Relaxed point defects in CsNdZnTe3 (Cmcm)

Each is one defect in a periodic cell, named by the atoms that it adds and removes. Nearby atoms may have rearranged, and its site needn't be the most stable one. Unless it was free, the lattice is the bulk crystal's, which may come from another functional.

One Te vacancy (Cs8Nd8Te23Zn8, charge +2), loosely relaxed in r2SCAN:
47
Lattice="6.7655 8.5402 0 4.5104 0 12.0174 11.2759 -8.5402 0" pbc="T T T"
Nd 4.439 -0.052 0.009
Te 6.863 -2.081 0.754
Te 15.683 -2.069 0.76
Te 9.017 6.394 0.786
Te 11.27 -7.586 2.994
Zn 2.257 -0.69 3.017
Zn 6.748 -0.736 3.026
Zn 15.817 -0.715 3.018
Te 4.528 0.933 2.984
Te 8.986 0.979 2.979
Te 13.554 0.974 2.992
Cs 6.742 4.163 3.024
Cs 11.273 4.168 2.991
Cs 13.595 -4.467 3.133
Cs 8.994 -4.421 3.176
Zn 11.268 -0.124 3.595
Te 6.736 -2.153 5.239
Te 11.293 -2.112 5.2
Te 9.008 6.425 5.238
Te 15.814 -2.113 5.253
Nd 4.494 -0.038 5.996
Nd 18.064 -0.019 6.001
Nd 8.932 -0.068 6.068
Nd 13.613 -0.041 6.088
Te 13.523 -6.471 6.738
Te 6.759 2.045 6.733
Te 11.272 2.011 6.677
Te 15.804 2.071 6.809
Cs 15.846 -4.14 8.738
Cs 8.978 4.403 8.825
Zn 11.221 0.633 8.922
Cs 13.515 4.352 8.937
Cs 11.263 -4.175 9.013
Te 9.005 -1.028 9.023
Zn 6.748 0.645 8.985
Zn 15.801 0.653 9.036
Zn 20.367 0.661 8.962
Te 11.279 7.526 9.005
Te 13.525 -1.001 9.085
Te 18.073 -0.95 9.069
Te 11.104 2.183 11.106
Te 13.712 -6.325 11.156
Te 6.768 2.077 11.207
Te 15.783 1.988 11.319
Nd 13.245 0.269 11.926
Nd 18.34 0.292 11.915
Nd 4.58 -0.054 12.009

One Te vacancy (Cs8Nd8Te23Zn8, charge -2), relaxed in r2SCAN:
47
Lattice="6.7655 8.5402 0 4.5104 0 12.0174 11.2759 -8.5402 0" pbc="T T T"
Nd 4.474 -0.029 0.123
Nd 18.038 0.012 0.562
Te 6.793 -2.118 0.807
Te 11.254 -2.144 0.757
Te 15.751 -2.131 0.769
Te 9.045 6.411 0.799
Te 13.398 0.983 2.913
Cs 9.007 -4.512 2.977
Cs 13.574 -4.444 2.976
Zn 6.785 -0.652 3.036
Zn 11.244 -0.661 2.969
Zn 1.955 -0.328 3.03
Zn 16.062 -0.265 2.978
Te 9.017 0.975 3.001
Cs 6.767 4.195 3.004
Cs 11.235 4.195 3.023
Te 4.617 0.972 3.096
Te 11.252 -2.13 5.192
Te 15.752 -2.116 5.195
Te 6.794 -2.136 5.254
Te 9.043 6.404 5.265
Nd 18.037 0.008 5.447
Nd 13.556 -0.031 5.884
Nd 9.018 -0.025 6.045
Nd 4.474 -0.103 6.117
Te 13.509 -6.488 6.719
Te 15.803 2.081 6.655
Te 6.769 2.045 6.849
Te 11.275 2.067 6.786
Te 18.047 -0.908 8.826
Zn 15.817 0.66 8.905
Cs 11.297 -4.226 8.981
Cs 15.791 -4.174 8.952
Te 13.53 -0.987 8.96
Zn 11.275 0.637 9.015
Zn 20.31 0.676 9.012
Cs 13.51 4.39 9.035
Te 9.029 -0.991 9.068
Zn 6.74 0.666 9.119
Cs 8.999 4.432 9.057
Te 11.282 7.625 9.206
Te 15.789 2.049 11.175
Te 11.268 2.068 11.241
Te 13.562 -6.474 11.295
Te 6.744 2.088 11.363
Nd 18.082 -0.096 11.91
Nd 13.535 -0.023 11.98

One Te vacancy (Cs8Nd8Te23Zn8, charge -1, atomic moments summing to 0.5 μB), relaxed in r2SCAN:
47
Lattice="6.7655 8.5402 0 4.5104 0 12.0174 11.2759 -8.5402 0" pbc="T T T"
Nd 4.482 -0.007 0.099
Nd 18.032 -0.003 0.306
Te 6.77 -2.101 0.806
Te 11.265 -2.125 0.762
Te 15.775 -2.122 0.773
Te 9.021 6.437 0.815
Te 13.506 0.979 2.935
Cs 9.015 -4.447 2.984
Cs 13.55 -4.415 2.982
Zn 6.749 -0.638 3.031
Zn 11.286 -0.648 2.977
Zn 1.898 -0.483 3.035
Zn 16.144 -0.45 2.972
Te 9.02 0.973 3.004
Cs 6.758 4.152 3.003
Cs 11.257 4.169 3.017
Te 4.52 0.974 3.074
Te 6.779 -2.12 5.245
Te 11.264 -2.113 5.198
Te 15.781 -2.093 5.183
Te 9.022 6.413 5.248
Nd 18.047 -0.003 5.701
Nd 13.547 -0.012 5.91
Nd 9.018 -0.018 6.035
Nd 4.489 -0.067 6.071
Te 13.517 -6.464 6.743
Te 15.805 2.098 6.679
Te 6.762 2.057 6.844
Te 11.275 2.074 6.79
Te 18.045 -0.942 8.87
Zn 15.808 0.665 8.92
Cs 11.284 -4.193 8.988
Cs 15.791 -4.17 8.987
Te 13.539 -0.984 8.968
Zn 11.275 0.638 9.017
Zn 20.298 0.67 9.007
Cs 9.009 4.395 9.048
Cs 13.516 4.377 9.01
Te 9.016 -0.988 9.064
Zn 6.749 0.668 9.101
Te 11.276 7.602 9.155
Te 11.267 2.076 11.24
Te 15.793 2.061 11.179
Te 13.547 -6.457 11.268
Te 6.739 2.106 11.339
Nd 18.063 -0.062 11.952
Nd 13.53 -0.016 11.993

One Nd vacancy (Cs8Nd7Te24Zn8, charge -3), loosely relaxed in r2SCAN:
47
Lattice="6.7655 8.5402 0 4.5104 0 12.0174 11.2759 -8.5402 0" pbc="T T T"
Nd 4.342 -0.002 0.015
Te 15.666 -2.206 0.8
Te 6.779 -2.067 0.767
Te 11.265 -2.056 0.769
Te 9.106 6.344 0.795
Cs 9.054 -4.44 2.845
Te 11.258 -7.641 2.925
Zn 2.177 -0.7 2.917
Zn 15.864 -0.729 2.917
Cs 6.738 4.224 2.906
Cs 13.475 -4.462 2.951
Zn 6.741 -0.631 2.982
Zn 11.274 -0.635 2.983
Te 4.515 0.984 3.012
Te 9.017 1.017 3.003
Te 13.52 0.989 3.012
Cs 11.307 4.178 3.002
Te 6.799 -2.09 5.2
Te 11.253 -2.089 5.207
Te 9.021 6.443 5.231
Te 15.768 -2.102 5.252
Nd 18.048 0.024 5.908
Nd 9.004 0.023 6.026
Nd 13.543 -0.02 5.982
Nd 4.499 -0.02 6.1
Te 13.517 -6.442 6.781
Te 6.784 2.107 6.759
Te 11.295 2.09 6.806
Te 15.751 2.09 6.809
Cs 11.242 -4.18 9.012
Te 9.025 -0.987 8.998
Te 13.533 -1.017 9.005
Te 18.032 -0.982 8.988
Zn 11.275 0.634 9.028
Zn 15.808 0.633 9.029
Cs 15.811 -4.227 9.11
Zn 6.684 0.73 9.094
Zn 20.37 0.698 9.095
Cs 9.076 4.464 9.06
Te 11.292 7.639 9.089
Cs 13.493 4.443 9.177
Te 13.442 -6.342 11.215
Te 11.285 2.052 11.244
Te 15.764 2.066 11.246
Te 6.889 2.204 11.214
Nd 13.53 -0.004 12.014
Nd 18.208 -0.001 11.993

One Nd vacancy (Cs8Nd7Te24Zn8, charge -2, atomic moments summing to 0.6 μB), relaxed in r2SCAN:
47
Lattice="6.7655 8.5402 0 4.5104 0 12.0174 11.2759 -8.5402 0" pbc="T T T"
Nd 4.399 -0.027 0.032
Te 15.673 -2.199 0.792
Te 6.789 -2.096 0.779
Te 11.284 -2.074 0.773
Te 9.093 6.35 0.795
Te 11.263 -7.655 2.894
Cs 9.058 -4.456 2.904
Zn 2.185 -0.707 2.939
Zn 15.855 -0.725 2.932
Cs 13.482 -4.48 3.012
Zn 6.752 -0.639 2.998
Zn 11.275 -0.639 2.995
Te 4.523 0.965 3.022
Te 9.019 1.008 3
Te 13.517 0.979 3.002
Cs 6.745 4.212 2.953
Cs 11.295 4.171 3.044
Te 6.797 -2.09 5.213
Te 11.256 -2.092 5.212
Te 9.022 6.445 5.247
Te 15.768 -2.102 5.251
Nd 18.046 0.031 5.894
Nd 9.009 0.018 6.028
Nd 13.539 -0.017 5.984
Nd 4.501 -0.028 6.115
Te 13.521 -6.444 6.763
Te 6.783 2.106 6.76
Te 11.292 2.092 6.801
Te 15.75 2.091 6.797
Cs 11.252 -4.169 8.969
Te 9.032 -0.977 9.009
Te 13.53 -1.01 9.014
Te 18.025 -0.966 8.985
Zn 11.276 0.639 9.017
Zn 15.798 0.639 9.011
Cs 9.067 4.481 9.001
Cs 15.804 -4.212 9.061
Zn 6.696 0.726 9.076
Zn 20.359 0.708 9.069
Cs 13.488 4.458 9.113
Te 11.285 7.659 9.116
Te 13.453 -6.351 11.214
Te 11.263 2.073 11.239
Te 15.76 2.09 11.233
Te 6.877 2.2 11.216
Nd 13.529 -0.002 12.015
Nd 18.149 0.023 11.979

One Zn vacancy (Cs8Nd8Te24Zn7, charge -2), relaxed in r2SCAN:
47
Lattice="6.7655 8.5402 0 4.5104 0 12.0174 11.2759 -8.5402 0" pbc="T T T"
Nd 11.263 -8.522 0.002
Nd 9.1 -0.08 0.076
Nd 13.465 -0.056 0.13
Te 11.289 -2.176 0.533
Te 6.724 -2.096 0.794
Te 15.828 -2.085 0.805
Te 9.024 6.453 0.778
Te 11.338 -7.523 3.011
Cs 9.15 -4.22 2.998
Cs 13.428 -4.194 3.007
Zn 2.258 -0.634 3
Zn 6.719 -0.583 2.989
Zn 15.83 -0.573 3.017
Te 4.447 1.028 2.992
Te 8.848 1.04 2.985
Te 13.747 1.1 3.01
Cs 11.279 4.049 2.985
Cs 6.733 4.189 3.005
Te 6.718 -2.101 5.19
Te 15.83 -2.079 5.221
Te 9.027 6.455 5.223
Te 11.278 -2.183 5.476
Nd 9.083 -0.077 5.881
Nd 13.456 -0.07 5.908
Nd 4.53 0.01 5.999
Nd 18.041 0.01 6.042
Te 11.26 2.094 6.739
Te 13.555 -6.449 6.768
Te 15.771 2.043 6.803
Te 6.781 2.064 6.813
Cs 11.286 -4.137 8.954
Te 8.989 -0.978 9.001
Te 18.075 -0.975 9.028
Te 13.527 -0.935 9.006
Zn 6.764 0.649 9.036
Zn 11.27 0.645 8.965
Zn 20.304 0.644 8.992
Zn 15.791 0.65 9.049
Cs 9.021 4.349 9.016
Cs 13.552 4.335 8.997
Te 11.286 7.527 9.012
Cs 15.769 -4.126 9.077
Te 13.508 -6.485 11.212
Te 11.295 2.062 11.204
Te 6.764 2.098 11.259
Te 15.806 2.1 11.273
Nd 9.038 0 11.989

One interstitial Te atom (Cs8Nd8Te25Zn8, charge -2), relaxed in r2SCAN:
49
Lattice="6.7655 8.5402 0 4.5104 0 12.0174 11.2759 -8.5402 0" pbc="T T T"
Nd 11.219 -8.273 0.063
Nd 4.633 -0.304 0.149
Te 11.332 -2.061 0.716
Te 15.723 -1.961 0.721
Te 8.704 6.536 0.734
Te 5.366 -2.649 2.109
Cs 8.751 -4.114 2.803
Cs 13.506 -4.367 2.907
Zn 15.681 -0.487 2.929
Cs 6.742 4.188 2.886
Te 10.945 -7.233 2.954
Zn 3.177 -1.436 3.003
Zn 11.253 -0.691 2.967
Te 8.835 0.674 3.01
Te 13.36 1.06 2.959
Te 4.514 1.033 3.112
Zn 6.572 -0.779 3.443
Cs 10.824 3.541 4.313
Te 15.812 -2.027 5.09
Te 11.262 -2.126 5.178
Te 8.93 6.534 5.344
Te 6.698 -2.135 5.747
Nd 17.983 0.19 5.815
Nd 13.542 -0.031 5.982
Nd 4.464 0.086 6.096
Nd 8.971 -0.09 6.151
Te 15.692 2.249 6.537
Te 13.543 -6.333 6.717
Te 6.795 2.175 6.765
Te 11.272 1.745 7.306
Cs 11.184 -4.108 8.464
Zn 15.936 0.849 8.772
Te 14.006 -0.942 8.871
Te 18.113 -0.855 8.865
Zn 6.716 0.759 9.03
Zn 20.277 0.783 8.974
Cs 15.879 -4.17 9.116
Te 8.737 -1.012 9.112
Te 11.204 7.704 9.09
Cs 9.042 4.4 9.158
Cs 13.393 4.378 9.214
Zn 11.29 0.166 9.503
Te 15.867 2.242 11.031
Te 13.426 -6.254 11.149
Te 11.617 -2.006 11.318
Te 6.888 2.102 11.307
Te 11.236 2.075 11.423
Nd 13.66 0.12 11.872
Nd 18.026 0.119 11.904

One interstitial Te atom (Cs8Nd8Te25Zn8, charge -1, atomic moments summing to 0.6 μB), relaxed in r2SCAN:
49
Lattice="6.7655 8.5402 0 4.5104 0 12.0174 11.2759 -8.5402 0" pbc="T T T"
Nd 11.235 -8.315 0.084
Nd 4.672 -0.234 0.095
Te 11.335 -2.08 0.727
Te 8.799 6.507 0.684
Te 15.746 -1.994 0.758
Te 5.539 -2.527 2.052
Cs 8.812 -4.183 2.836
Cs 13.485 -4.379 2.932
Zn 3.124 -1.297 2.948
Cs 6.731 4.243 2.893
Te 10.984 -7.316 2.996
Zn 11.256 -0.7 2.967
Zn 15.693 -0.532 2.972
Te 8.854 0.732 3.004
Te 13.378 1.039 2.964
Te 4.526 1.063 3.107
Zn 6.627 -0.666 3.49
Cs 10.814 3.606 4.007
Te 11.224 -2.126 5.186
Te 15.759 -2.057 5.159
Te 8.953 6.518 5.28
Te 6.712 -2.117 5.721
Nd 13.482 -0.027 5.945
Nd 17.96 0.132 5.869
Nd 8.973 -0.037 6.121
Nd 4.454 0.07 6.115
Te 15.661 2.158 6.654
Te 13.503 -6.383 6.756
Te 6.771 2.162 6.796
Te 11.259 1.982 7.063
Cs 11.169 -4.162 8.539
Te 13.642 -0.963 8.933
Te 18.034 -0.919 8.908
Zn 15.802 0.74 8.88
Zn 6.764 0.729 9.042
Zn 20.259 0.731 8.998
Cs 15.807 -4.161 9.104
Te 8.948 -0.974 9.08
Cs 9.023 4.418 9.12
Te 11.228 7.666 9.104
Zn 11.283 0.523 9.227
Cs 13.454 4.427 9.168
Te 15.834 2.198 11.09
Te 13.441 -6.314 11.173
Te 6.904 2.08 11.305
Te 11.269 2.079 11.362
Te 11.717 -2.25 11.605
Nd 13.66 0.098 11.929
Nd 18.037 0.073 11.931

One interstitial Cs atom (Cs9Nd8Te24Zn8, charge +1), loosely relaxed in r2SCAN:
49
Lattice="6.7655 8.5402 0 4.5104 0 12.0174 11.2759 -8.5402 0" pbc="T T T"
Nd 4.484 0.156 -0.001
Te 15.831 -2.03 0.717
Te 8.868 6.715 0.673
Te 11.3 -2.143 0.762
Te 6.736 -2.004 0.822
Cs 10.956 4.009 1.207
Cs 8.995 -4.339 2.934
Cs 13.548 -4.336 2.932
Zn 15.799 -0.591 2.94
Te 13.476 1.015 2.939
Cs 6.791 4.237 2.934
Te 11.243 -7.443 2.965
Zn 11.28 -0.664 2.962
Zn 2.251 -0.511 2.952
Zn 6.765 -0.532 3.015
Te 9.099 1.047 2.991
Te 4.532 1.1 3.001
Cs 11.5 3.956 4.583
Te 15.828 -2.112 5.12
Te 9.053 6.556 5.136
Te 11.23 -2.136 5.161
Te 6.859 -1.922 5.272
Nd 13.533 -0.147 5.947
Nd 18.043 0.027 5.924
Nd 4.538 0.14 6.01
Nd 9.101 0.058 6.057
Te 15.708 2.031 6.61
Te 13.503 -6.388 6.704
Te 6.854 2.176 6.768
Te 11.376 1.874 7.18
Cs 11.19 -4.198 8.721
Zn 15.775 0.357 8.662
Cs 15.805 -4.191 8.927
Te 18.111 -1.075 8.884
Zn 20.261 0.712 8.921
Te 13.523 -1.204 8.983
Zn 6.78 0.736 8.996
Cs 13.526 4.402 8.977
Te 11.275 7.651 8.984
Te 8.975 -1.014 9.081
Cs 9.097 4.398 9.112
Zn 11.31 0.405 9.292
Te 15.793 1.829 10.769
Te 13.37 -6.331 11.117
Te 6.77 2.24 11.186
Te 11.384 2.104 11.326
Nd 15.682 -8.289 11.939
Nd 18.047 -0.061 11.928
Nd 13.579 -0.086 11.984

One interstitial Nd atom (Cs8Nd9Te24Zn8, charge +3), relaxed in r2SCAN:
49
Lattice="6.7655 8.5402 0 4.5104 0 12.0174 11.2759 -8.5402 0" pbc="T T T"
Nd 4.447 -0.108 0.001
Nd 13.646 -0.134 0.003
Nd 9.028 3.267 0.629
Te 6.674 -2.232 0.844
Te 11.354 -2.182 0.818
Te 15.84 -2.171 0.85
Te 8.969 6.338 0.896
Te 9.009 1.078 2.824
Te 13.568 1.048 2.904
Te 11.315 -7.59 2.982
Zn 15.822 -0.666 3.036
Zn 6.634 -0.642 2.962
Zn 11.419 -0.629 2.963
Te 4.455 0.968 2.962
Cs 9.106 -4.387 3.086
Cs 13.52 -4.38 3.147
Zn 2.234 -0.656 3.167
Cs 6.538 4.188 3.615
Cs 11.489 4.225 3.552
Te 11.232 -1.959 5.197
Te 6.849 -1.938 5.213
Te 15.723 -1.995 5.311
Te 9.046 6.459 5.351
Nd 13.514 0.119 5.895
Nd 18.053 0.057 6.007
Nd 9.03 0.158 6.017
Nd 4.516 0.087 6.056
Te 15.8 2.164 6.736
Te 13.535 -6.38 6.789
Te 11.277 2.214 6.806
Te 6.765 2.171 6.875
Cs 13.582 4.574 8.524
Zn 15.759 0.589 8.825
Te 13.533 -1.011 8.895
Zn 11.347 0.596 8.857
Cs 11.276 -4.175 8.963
Te 18.01 -0.951 8.996
Te 9.079 -0.934 8.976
Zn 20.288 0.7 8.983
Te 11.275 7.567 9.013
Cs 15.802 -4.187 9.08
Zn 6.752 0.675 9.052
Cs 8.984 4.43 9.111
Te 13.482 -6.45 11.24
Te 11.292 1.99 11.179
Te 15.749 1.99 11.153
Te 6.798 2.024 11.309
Nd 13.52 -0.453 11.939
Nd 22.474 0.036 11.979

One interstitial Nd atom (Cs8Nd9Te24Zn8, charge +2, atomic moments summing to 0.5 μB), loosely relaxed in r2SCAN:
49
Lattice="6.7655 8.5402 0 4.5104 0 12.0174 11.2759 -8.5402 0" pbc="T T T"
Nd 13.604 -0.131 0
Nd 9.032 3.194 0.631
Te 6.71 -2.219 0.824
Te 11.321 -2.175 0.793
Te 15.824 -2.184 0.858
Te 8.98 6.343 0.892
Zn 11.411 -0.651 2.938
Zn 6.641 -0.647 2.936
Te 13.565 1.037 2.92
Te 9.011 1.079 2.887
Te 11.308 -7.586 2.979
Cs 9.103 -4.371 3.047
Zn 15.815 -0.663 3.032
Te 4.457 0.983 2.962
Cs 13.506 -4.367 3.109
Zn 2.239 -0.655 3.137
Cs 11.483 4.228 3.529
Cs 6.546 4.206 3.579
Te 11.243 -1.969 5.193
Te 6.836 -1.939 5.209
Te 15.732 -2.001 5.303
Te 9.047 6.474 5.338
Nd 13.513 0.108 5.926
Nd 4.517 0.097 6.038
Nd 18.055 0.064 6.006
Nd 9.033 0.152 6.009
Te 15.809 2.157 6.743
Te 13.538 -6.365 6.794
Te 11.277 2.193 6.835
Te 6.76 2.178 6.882
Cs 13.577 4.535 8.566
Zn 15.759 0.58 8.85
Te 13.537 -1.024 8.896
Zn 11.333 0.56 8.907
Cs 11.303 -4.163 9.007
Te 9.048 -0.961 8.971
Te 18.03 -0.967 8.984
Zn 20.289 0.695 8.984
Te 11.268 7.563 8.998
Cs 15.802 -4.186 9.137
Zn 6.748 0.67 9.058
Cs 8.963 4.417 9.128
Te 15.842 2.033 11.117
Te 13.515 -6.478 11.247
Te 11.21 2.035 11.152
Te 6.778 2.019 11.313
Nd 13.518 -0.262 11.941
Nd 8.989 -0.122 12.015
Nd 22.495 -0.012 11.988

One interstitial Zn atom (Cs8Nd8Te24Zn9, charge +2), relaxed in r2SCAN:
49
Lattice="6.7655 8.5402 0 4.5104 0 12.0174 11.2759 -8.5402 0" pbc="T T T"
Nd 13.583 -0.04 0.027
Zn 8.987 3.122 0.421
Te 6.81 -2.204 0.824
Te 15.715 -2.189 0.832
Te 11.319 -2.084 0.817
Te 8.998 5.961 0.775
Te 9.008 1.228 2.803
Te 11.352 -7.75 2.934
Zn 6.75 -0.572 2.935
Zn 11.338 -0.491 2.943
Te 4.391 0.832 2.914
Te 13.599 1.084 2.94
Zn 15.785 -0.705 3.038
Cs 9.15 -4.385 3.083
Cs 13.469 -4.411 3.138
Zn 8.986 7.597 3.055
Cs 6.538 4.141 3.375
Cs 11.441 4.226 3.376
Te 6.895 -1.916 5.195
Te 11.242 -1.873 5.169
Te 15.711 -2.015 5.321
Te 9.02 6.388 5.365
Nd 13.524 0.148 5.94
Nd 4.51 0.025 5.996
Nd 18.042 0.015 6.003
Nd 9.04 0.236 5.979
Te 15.831 2.187 6.734
Te 13.535 -6.435 6.772
Te 6.704 2.167 6.848
Te 11.304 2.275 6.819
Cs 13.634 4.563 8.729
Te 9.151 -0.869 8.946
Te 13.538 -0.911 8.949
Zn 15.711 0.76 8.937
Cs 11.337 -4.142 9
Te 17.947 -0.882 9.031
Zn 6.759 0.642 9.012
Zn 20.275 0.667 8.984
Zn 11.394 0.78 8.977
Te 11.261 7.516 8.96
Cs 15.799 -4.17 9.116
Cs 8.929 4.407 9.134
Te 13.584 -6.531 11.261
Te 6.787 1.858 11.335
Te 11.272 2.13 11.324
Te 15.722 2.203 11.266
Nd 8.985 -0.279 12.016
Nd 13.536 -0.214 11.979
Nd 11.211 8.365 11.964

One interstitial Zn atom (Cs8Nd8Te24Zn9, charge +1, atomic moments summing to 0.5 μB), relaxed in r2SCAN:
49
Lattice="6.7655 8.5402 0 4.5104 0 12.0174 11.2759 -8.5402 0" pbc="T T T"
Nd 4.475 -0.115 0.001
Nd 13.568 -0.043 0.002
Zn 8.999 3.216 0.494
Te 6.759 -2.168 0.803
Te 11.311 -2.122 0.808
Te 15.757 -2.148 0.819
Te 9.019 6.288 0.775
Te 9.005 1.041 2.918
Te 11.302 -7.602 2.962
Zn 2.249 -0.728 3.017
Zn 15.789 -0.655 3.014
Zn 6.752 -0.646 2.984
Zn 11.301 -0.598 2.985
Te 4.48 0.942 2.96
Te 13.549 1.034 2.954
Cs 9.071 -4.374 3.073
Cs 13.515 -4.383 3.107
Cs 6.661 4.174 3.265
Cs 11.349 4.194 3.261
Te 6.82 -2.01 5.242
Te 11.271 -1.988 5.224
Te 15.755 -2.024 5.276
Te 9.021 6.466 5.283
Nd 4.512 0.035 6.006
Nd 18.051 0.035 5.995
Nd 9.026 0.108 5.985
Nd 13.53 0.09 5.958
Te 13.538 -6.423 6.798
Te 6.743 2.133 6.82
Te 11.278 2.179 6.8
Te 15.811 2.154 6.767
Cs 13.566 4.477 8.797
Cs 11.309 -4.158 9.03
Te 13.544 -0.956 8.97
Te 18.008 -0.957 9.005
Te 9.073 -0.948 8.978
Zn 6.768 0.644 9.012
Zn 20.293 0.648 9
Zn 11.325 0.683 8.973
Zn 15.767 0.692 8.959
Te 11.272 7.535 8.984
Cs 15.797 -4.179 9.09
Cs 8.98 4.389 9.097
Te 13.551 -6.498 11.248
Te 15.748 2.123 11.243
Te 6.777 2.002 11.274
Te 11.291 2.09 11.263
Nd 13.534 -0.189 12.004
Nd 11.261 8.453 11.995

Te in place of one Cs atom (Cs7Nd8Te25Zn8, charge +1), loosely relaxed in r2SCAN:
48
Lattice="6.7655 8.5402 0 4.5104 0 12.0174 11.2759 -8.5402 0" pbc="T T T"
Nd 13.53 -0.156 0.021
Nd 9.104 0.025 0
Nd 4.507 0.064 0.002
Te 11.209 -2.193 0.784
Te 15.849 -2.186 0.771
Te 6.687 -2.137 0.927
Te 9.106 6.408 0.907
Te 11.173 -7.547 2.992
Cs 8.849 -4.48 3.004
Cs 13.471 -4.372 3.003
Zn 11.267 -0.751 3.011
Zn 15.716 -0.751 3.006
Zn 2.188 -0.406 3.004
Zn 6.913 -0.36 2.988
Te 13.498 0.871 3.002
Te 9.175 1.071 3.009
Te 4.52 1.175 2.998
Cs 6.901 4.126 3.019
Te 11.315 5.838 2.989
Te 6.692 -2.113 5.072
Te 9.119 6.421 5.102
Te 11.196 -2.185 5.244
Te 15.833 -2.195 5.23
Nd 13.52 -0.155 5.997
Nd 9.087 0.026 6.017
Nd 17.99 -0.031 6.01
Nd 4.512 0.077 5.996
Te 13.491 -6.502 6.789
Te 11.309 1.999 6.791
Te 15.752 1.978 6.776
Te 6.797 2.063 6.792
Cs 11.249 -4.238 8.96
Cs 15.77 -4.228 9.014
Te 18.056 -1.093 8.981
Te 8.997 -1.037 9.021
Zn 15.79 0.546 9.011
Zn 6.767 0.62 9.015
Zn 11.284 0.577 9.01
Zn 20.283 0.567 8.995
Cs 13.555 4.283 9.015
Te 11.295 7.504 8.993
Te 13.514 -1.086 9.055
Cs 9.055 4.301 9.051
Te 13.493 -6.545 11.227
Te 11.306 2.041 11.228
Te 15.848 2.003 11.213
Te 6.728 2.058 11.242
Nd 22.499 -0.009 11.992

Te in place of one Cs atom (Cs7Nd8Te25Zn8, charge -1), loosely relaxed in r2SCAN:
48
Lattice="6.7655 8.5402 0 4.5104 0 12.0174 11.2759 -8.5402 0" pbc="T T T"
Nd 0.028 0 0.038
Nd 4.533 0.121 0.081
Nd 9.168 0.467 0.15
Te 6.867 -1.888 0.669
Te 15.786 -2.087 0.787
Te 11.213 -1.979 0.764
Te 9.072 6.513 0.781
Te 10.003 2.898 2.093
Cs 8.788 -4.342 2.874
Te 11.228 -7.532 3.016
Cs 13.469 -4.333 2.954
Zn 6.378 -0.827 2.953
Zn 2.203 -0.652 3.012
Zn 15.715 -0.657 3.034
Te 13.498 0.949 3.039
Cs 6.774 4.215 3.043
Zn 11.369 -0.785 3.097
Te 4.437 1.057 3.08
Te 8.92 0.665 3.263
Te 6.807 -2.072 5.201
Te 15.803 -2.133 5.248
Te 9.06 6.438 5.209
Te 11.3 -2.187 5.331
Nd 18.087 -0.038 5.987
Nd 4.528 -0.034 6.052
Nd 13.561 -0.036 6.062
Nd 9.075 -0.06 6.287
Te 15.831 2.099 6.609
Te 13.566 -6.45 6.803
Te 11.284 2.07 6.788
Te 6.797 2.07 6.863
Zn 15.894 0.659 8.822
Cs 11.406 -4.099 8.882
Cs 9.029 4.386 8.945
Cs 13.576 4.353 8.904
Cs 15.786 -4.132 9.025
Te 18.102 -1.031 8.987
Zn 20.311 0.64 9.016
Te 13.597 -0.876 9.13
Zn 6.766 0.658 9.091
Zn 11.333 0.697 9.052
Te 11.303 7.526 9.052
Te 9.03 -1.029 9.176
Te 16.011 2.169 10.902
Te 13.576 -6.424 11.21
Te 6.741 2.18 11.245
Te 11.256 2.24 11.191
Nd 18.06 0.036 12.013

Te in place of one Cs atom (Cs7Nd8Te25Zn8, charge -3), loosely relaxed in r2SCAN:
48
Lattice="6.7655 8.5402 0 4.5104 0 12.0174 11.2759 -8.5402 0" pbc="T T T"
Nd 11.226 -8.451 0.037
Te 11.3 2.471 0.074
Te 6.773 -1.886 0.642
Te 11.212 -2.195 0.743
Te 15.786 -2.085 0.717
Te 9.054 6.662 0.665
Te 11.275 3.851 2.565
Cs 7.271 4.156 2.823
Cs 8.445 -4.43 2.857
Cs 13.509 -4.364 2.946
Zn 11.224 -0.786 2.997
Zn 15.719 -0.791 3.02
Zn 6.801 -0.743 3.01
Zn 2.285 -0.572 2.957
Te 9.003 0.846 2.979
Te 13.517 0.764 3.028
Te 4.549 1.09 3
Te 11.189 -7.524 3.051
Te 11.196 -2.245 5.22
Te 15.873 -2.247 5.244
Te 9.064 6.522 5.168
Te 6.634 -2.106 5.289
Nd 8.986 -0.064 5.916
Nd 13.524 -0.172 6.016
Nd 4.486 0.075 5.978
Nd 18.026 -0.051 6.05
Te 11.304 2.003 6.673
Te 6.789 2.14 6.743
Te 13.463 -6.4 6.815
Te 15.731 1.867 7.073
Zn 11.256 0.618 8.911
Cs 9.124 4.322 8.856
Cs 13.541 4.387 8.908
Cs 15.746 -4.118 8.97
Te 13.311 -1.177 8.986
Te 18.222 -1.128 8.99
Te 8.951 -0.938 9.008
Zn 20.303 0.627 8.995
Zn 6.757 0.723 8.984
Te 11.305 7.611 9.007
Cs 11.075 -4.245 9.243
Zn 15.785 0.545 9.477
Te 11.359 2.192 11.072
Te 13.433 -6.423 11.185
Te 6.732 2.244 11.164
Nd 17.849 0.026 11.93
Nd 13.684 0.108 11.86
Nd 9.066 0.172 11.99
